Relaxed surfaces of Na2LaCu2Te4 (C2/m)

Miller indices refer to the conventional cell with roughly a = 16.0 Å, b = 4.2 Å, c = 8.4 Å, beta = 115.0°. A slab's termination, or an adsorbate's site, needn't be the most stable one. Unless it was free, the lattice is the bulk crystal's, which may come from another functional.

A (001) slab (2 Cu, 1 La, 2 Na and 4 Te atoms), relaxed in r2SCAN+rVV10:
9
Lattice="4.2013 0 0 -2.1006 7.9943 0 0 0 22.2974" pbc="T T F"
Na 0 3.241 8.459
Te 2.101 1.153 9.087
Te 2.101 5.197 9.639
Cu 2.101 2.96 11.043
La 0 0 11.149
Cu 0 5.034 11.255
Te 0 2.797 12.658
Te 0 6.841 13.211
Na 2.101 4.753 13.838

A (001) slab with H added as an adsorbate (4 Cu, 1 H, 2 La, 4 Na and 8 Te atoms), relaxed in r2SCAN+rVV10 with the first 12 atoms held:
19
Lattice="2.1006 7.9943 0 -8.4026 0 0 0 0 22.2974" pbc="T T F"
Na -4.201 3.241 7.209
Na 0 3.241 7.209
Te -6.302 1.153 7.837
Te -2.101 1.153 7.837
Te -6.302 5.197 8.389
Te -2.101 5.197 8.389
Cu -6.302 2.96 9.793
Cu -2.101 2.96 9.793
La -4.201 0 9.899
La 0 0 9.899
Cu -4.201 5.034 10.005
Cu 0 5.034 10.005
Te 0.019 2.737 11.421
Te -4.187 2.838 11.452
Te -0.014 6.834 11.977
H -6.972 0.33 12.129
Te -4.199 6.74 12.139
Na -6.396 4.673 12.578
Na -1.956 4.616 12.661

A (001) slab with H added as an adsorbate (4 Cu, 1 H, 2 La, 4 Na and 8 Te atoms), relaxed in r2SCAN+rVV10 with the first 12 atoms held:
19
Lattice="2.1006 7.9943 0 -8.4026 0 0 0 0 22.2974" pbc="T T F"
Na -4.201 3.241 7.209
Na 0 3.241 7.209
Te -6.302 1.153 7.837
Te -2.101 1.153 7.837
Te -6.302 5.197 8.389
Te -2.101 5.197 8.389
Cu -6.302 2.96 9.793
Cu -2.101 2.96 9.793
La -4.201 0 9.899
La 0 0 9.899
Cu -4.201 5.034 10.005
Cu 0 5.034 10.005
H -2.73 1.996 10.894
Te -4.337 2.791 11.523
Te 0.056 2.801 11.456
Te -4.2 6.833 11.965
Te -0.021 6.884 11.96
Na -2.083 4.77 12.545
Na -6.378 4.883 12.674
